Relaxed structures from a DFT study of an O vacancy holding one H in amorphous In-Zn oxide (In:Zn = 2:1)

They can include metastable forms and reference structures, such as a clean host or a free molecule. Learned potentials proposed many of the starting structures, and made any amorphous part.

A periodic cell (HIn48O95Zn24, charge +1), relaxed in r2SCAN:
168
Lattice="13.0828 0 0 0 13.0828 0 0 0 13.0828" pbc="T T T"
Zn 9.701 3.74 0.146
O 4.926 11.401 0.28
O 10.545 1.945 0.401
O 6.051 8.013 0.452
O 5.505 1.167 0.612
O 0.043 7.907 0.62
O 0.394 2.973 0.691
O 8.275 12.986 0.825
O 3.099 3.27 0.944
O 11.054 5.001 0.912
O 3.096 8.916 0.934
O 8.168 9.691 0.854
O 0.437 11.125 0.943
O 10.745 10.754 1.009
O 2.397 0.187 1.095
O 10.294 7.823 1.11
In 6.157 10.052 1.124
O 8.178 2.992 1.215
O 5.355 5.348 1.304
Zn 4.293 12.908 1.454
O 8.007 6.289 1.616
Zn 1.862 1.939 1.732
O 1.206 5.432 1.919
In 7.098 1.104 2.017
In 3.348 5.12 2.091
In 7.018 4.368 2.166
Zn 10.122 1.71 2.281
In 12.746 4.073 2.348
In 12.003 11.618 2.346
Zn 1.802 11.847 2.266
In 10.056 6.161 2.427
Zn 0.249 7.175 2.4
In 5.848 7.214 2.407
In 9.724 9.463 2.358
O 3.222 10.827 2.957
O 5.51 12.756 3.049
O 11.174 3.086 3.134
O 3.897 6.96 3.133
O 5.993 9.371 3.137
O 11.152 0.192 3.247
In 2.908 8.765 3.154
O 6.245 2.623 3.342
O 0.951 2.389 3.464
O 12.044 6.071 3.487
O 8.645 1.204 3.629
O 8.668 10.918 3.565
H 3.223 1.167 3.746
O 11.347 9.939 3.75
O 0.481 11.962 3.731
O 9.094 4.873 3.839
O 6.394 5.735 3.827
O 0.939 8.387 3.762
O 3.63 4.082 3.898
O 9.151 7.982 3.923
Zn 4.756 1.365 4.052
In 4.783 11.071 4.185
In 12.881 0.883 4.398
Zn 0.131 10.04 4.427
In 9.527 12.55 4.488
In 7.507 9.705 4.74
Zn 2.291 3.04 4.826
In 8.062 6.384 4.82
In 10.446 3.696 4.937
In 7.427 2.233 5.081
In 4.897 5.061 5.119
Zn 10.531 8.828 5.17
O 3.553 9.325 5.277
In 13.019 6.346 5.375
O 11.653 2.072 5.695
O 6.786 7.951 5.721
O 5.828 1.105 5.774
O 1.223 4.458 5.825
O 6.041 10.873 5.79
O 6.332 3.887 6.174
O 11.618 4.876 6.24
O 10.894 12.31 6.21
O 0.71 0.481 6.272
O 9.035 2.818 6.32
O 9.002 9.587 6.343
O 8.375 12.916 6.302
O 3.204 2.192 6.38
O 11.512 7.738 6.414
O 0.2 10.246 6.356
O 4.227 6.255 6.617
O 1.364 7.133 6.605
In 4.904 8.269 6.607
O 8.653 6.043 6.744
In 1.938 9.142 6.858
Zn 12.731 12.066 6.942
In 12.905 3.259 6.967
In 6.378 12.541 7.057
In 2.549 0.384 7.186
In 10.236 1.134 7.151
In 5.073 2.46 7.428
In 2.384 5.473 7.485
In 8.11 8.024 7.494
In 9.36 11.306 7.554
In 7.907 4.231 7.707
In 10.766 6.101 7.741
Zn 12.08 9.167 7.686
O 3.603 8.9 8.039
O 4.676 0.31 8.077
O 2.517 11.627 8.32
O 11.657 2.111 8.403
O 1.01 3.958 8.542
O 3.915 3.963 8.516
O 6.894 2.569 8.566
O 6.389 8.386 8.582
O 7.39 11.427 8.621
O 9.827 4.443 8.736
O 0.662 9.047 8.755
O 10.672 10.061 8.766
O 9.775 12.96 8.824
O 9.479 7.341 8.875
O 12.723 12.287 8.92
O 12.35 6.183 9.079
O 2.006 1.104 9.178
Zn 2.45 2.925 9.351
O 2.541 6.36 9.482
O 7.297 5.207 9.599
In 1.121 10.848 9.731
In 13.039 1.181 9.757
Zn 10.572 3.093 9.91
In 3.706 8.165 9.932
In 3.587 12.765 9.867
Zn 12.946 4.606 10.033
Zn 6.782 7.003 10.042
In 0.624 7.397 10.146
In 6.666 10.039 10.133
Zn 8.276 12.87 10.132
In 11.131 11.653 10.266
In 4.083 4.965 10.371
Zn 9.132 5.422 10.366
In 10.059 8.472 10.442
In 7.125 3.125 10.598
O 4.694 9.851 10.734
O 12.253 2.995 10.834
O 5.02 6.77 10.875
O 7.791 8.412 11.028
O 4.6 0.799 11.195
O 2.719 3.524 11.211
O 7.537 1.21 11.265
O 9.165 3.586 11.297
O 12.014 8.127 11.259
O 2.1 8.625 11.272
O 12.852 10.943 11.304
O 2.43 11.647 11.288
O 7.272 11.536 11.473
O 9.907 12.792 11.492
O 5.472 3.878 11.57
O 10.219 10.111 11.609
O 0.049 0.622 11.719
O 0.298 5.677 11.681
O 9.69 6.623 11.752
Zn 6.135 13.048 12.15
In 3.438 10.187 12.409
Zn 9.051 1.179 12.525
In 4.267 2.426 12.49
Zn 12.241 2.038 12.615
Zn 0.999 12.333 12.553
In 11.67 6.565 12.693
In 1.6 4.429 12.796
Zn 4.914 6.503 12.82
In 12.191 9.691 12.809
In 9.014 11.351 12.809
O 3.018 6.039 13.018
Zn 1.927 7.658 13.077
In 8.273 7.67 13.061

A periodic cell (HIn48O95Zn24, charge +1), relaxed in HSE06:
168
Lattice="13.0828 0 0 0 13.0828 0 0 0 13.0828" pbc="T T T"
In 8.291 7.657 0.008
Zn 9.699 3.727 0.146
O 4.948 11.375 0.287
O 10.548 1.937 0.4
O 6.064 7.991 0.48
O 5.518 1.192 0.61
O 0.024 7.913 0.621
O 0.408 2.987 0.678
O 8.232 12.972 0.788
O 3.109 3.282 0.932
O 11.067 5.003 0.896
O 3.074 8.967 0.916
O 8.171 9.684 0.856
O 0.402 11.147 0.936
O 10.735 10.739 1.019
O 2.406 0.181 1.099
In 6.167 10.024 1.115
O 8.177 3.002 1.232
O 10.272 7.807 1.162
O 5.35 5.344 1.323
Zn 4.31 12.913 1.42
O 8.024 6.251 1.612
Zn 1.882 1.941 1.723
O 1.197 5.42 1.94
In 7.11 1.119 2.006
In 3.336 5.135 2.099
In 7.006 4.372 2.16
Zn 10.145 1.716 2.293
In 12.761 4.053 2.344
In 11.983 11.616 2.348
Zn 1.795 11.837 2.254
In 10.069 6.116 2.415
Zn 0.243 7.175 2.408
In 5.835 7.207 2.419
In 9.714 9.462 2.375
O 3.217 10.841 2.992
O 5.515 12.787 3.033
O 11.157 3.134 3.128
O 3.886 6.991 3.091
In 2.908 8.788 3.145
O 5.996 9.38 3.13
O 11.155 0.19 3.26
O 6.278 2.64 3.354
O 0.938 2.372 3.456
O 12.044 6.078 3.503
O 8.642 1.188 3.622
O 8.669 10.918 3.586
H 3.227 1.214 3.73
O 0.948 8.424 3.72
O 0.462 11.961 3.71
O 6.403 5.752 3.839
O 11.332 9.942 3.758
O 3.621 4.111 3.902
O 9.133 4.925 3.886
Zn 4.776 1.38 4.044
O 9.076 8.044 3.962
In 4.821 11.096 4.133
In 12.895 0.866 4.405
Zn 0.122 10.046 4.423
In 9.521 12.548 4.491
Zn 2.29 3.041 4.82
In 8.063 6.41 4.833
In 7.506 9.7 4.753
In 10.454 3.699 4.947
In 7.442 2.207 5.088
In 4.932 5.01 5.119
Zn 10.502 8.842 5.187
O 3.523 9.288 5.275
In 12.984 6.323 5.389
O 11.677 2.081 5.689
O 6.035 10.904 5.748
O 5.841 1.104 5.782
O 1.2 4.442 5.83
O 6.76 7.965 5.753
O 0.734 0.43 6.249
O 6.347 3.867 6.179
O 10.887 12.32 6.208
O 9.047 2.804 6.31
O 11.597 4.88 6.265
O 8.371 12.911 6.297
O 3.215 2.18 6.38
O 11.495 7.736 6.419
O 8.977 9.597 6.375
O 0.207 10.226 6.356
O 4.206 6.213 6.578
O 1.342 7.108 6.585
In 4.851 8.22 6.55
O 8.622 6.061 6.761
In 1.926 9.1 6.84
Zn 12.732 12.05 6.942
In 12.887 3.278 6.977
In 10.251 1.129 7.141
In 6.373 12.531 7.051
In 2.546 0.398 7.197
In 5.082 2.446 7.431
In 2.372 5.465 7.47
In 8.09 8.034 7.513
In 9.352 11.319 7.561
In 7.911 4.241 7.712
Zn 12.079 9.165 7.696
In 10.757 6.119 7.76
O 3.598 8.855 8.015
O 4.686 0.321 8.084
O 11.664 2.104 8.389
O 2.531 11.667 8.353
O 3.922 3.946 8.508
O 1.004 3.973 8.53
O 6.896 2.599 8.568
O 6.411 8.391 8.634
O 7.381 11.426 8.614
O 9.825 4.456 8.733
O 0.673 9.051 8.753
O 10.67 10.082 8.765
O 9.775 12.971 8.808
O 9.486 7.374 8.875
O 12.724 12.284 8.925
O 12.344 6.195 9.089
O 1.989 1.129 9.178
Zn 2.436 2.949 9.357
O 2.548 6.348 9.455
O 7.308 5.215 9.609
In 1.129 10.852 9.72
In 13.027 1.173 9.752
Zn 10.571 3.095 9.896
In 3.706 8.148 9.916
In 3.569 12.808 9.874
Zn 12.962 4.617 10.039
Zn 6.776 7.007 10.074
In 0.624 7.403 10.142
In 6.672 10.025 10.14
Zn 8.278 12.855 10.12
In 4.105 4.951 10.337
In 11.139 11.631 10.262
Zn 9.131 5.418 10.382
In 10.055 8.457 10.469
In 7.14 3.123 10.592
O 4.71 9.799 10.743
O 12.254 2.993 10.81
O 5.001 6.747 10.879
O 7.8 8.403 11.073
O 4.583 0.79 11.225
O 7.553 1.212 11.244
O 2.734 3.554 11.212
O 2.107 8.598 11.248
O 9.166 3.583 11.291
O 12.015 8.122 11.264
O 12.858 10.923 11.288
O 2.438 11.636 11.28
O 5.48 3.861 11.542
O 7.28 11.522 11.457
O 9.907 12.755 11.477
O 10.233 10.096 11.618
O 0.031 0.614 11.704
O 0.311 5.68 11.687
O 9.706 6.624 11.767
Zn 6.167 13.066 12.152
In 3.463 10.191 12.386
Zn 9.068 1.147 12.516
In 4.281 2.441 12.489
Zn 0.993 12.328 12.536
Zn 12.252 2.052 12.602
In 11.688 6.566 12.693
In 1.618 4.443 12.799
Zn 4.898 6.501 12.83
In 12.19 9.7 12.807
In 9.011 11.332 12.8
O 3.005 6.056 13.071
Zn 1.923 7.688 13.075
